Relaxed crystal structures

BeO (Pm-3n), relaxed in r2SCAN:
{"group": "Pm-3n", "cell": {"a": 4.648}, "sites": [["Be", "6c", 0.25, 0, 0.5], ["O", "6d", 0.25, 0.5, 0]]}

ZnO (Pm-3n), relaxed in PBEsol:
{"group": "Pm-3n", "cell": {"a": 5.577}, "sites": [["Zn", "6c", 0.25, 0, 0.5], ["O", "6d", 0.25, 0.5, 0]]}

ZnBeO2 (Ia-3d), relaxed in r2SCAN:
{"group": "Ia-3d", "cell": {"a": 10.138}, "sites": [["Zn", "24c", 0.125, 0, 0.25], ["Be", "24d", 0.375, 0, 0.25], ["O", "48g", 0.125, 0.2715, 0.9785]]}

ZnBe3O4 (P-43m), relaxed in r2SCAN:
{"group": "P-43m", "cell": {"a": 4.007}, "sites": [["Zn", "1a", 0, 0, 0], ["Be", "3c", 0, 0.5, 0.5], ["O", "4e", 0.2728, 0.2728, 0.2728]]}

Zn3Be13O16 (I-43m), relaxed in r2SCAN:
{"group": "I-43m", "cell": {"a": 7.909}, "sites": [["Zn", "6b", 0, 0.5, 0.5], ["Be", "2a", 0, 0, 0], ["Be", "24g", 0.2467, 0.2467, -0.0035], ["O", "8c", 0.1209, 0.1209, 0.1209], ["O", "24g", 0.1395, 0.1395, 0.6345]]}

ZnO2 (Pa-3), relaxed in PBEsol:
{"group": "Pa-3", "cell": {"a": 4.868}, "sites": [["Zn", "4a", 0, 0, 0], ["O", "8c", 0.4125, 0.4125, 0.4125]]}
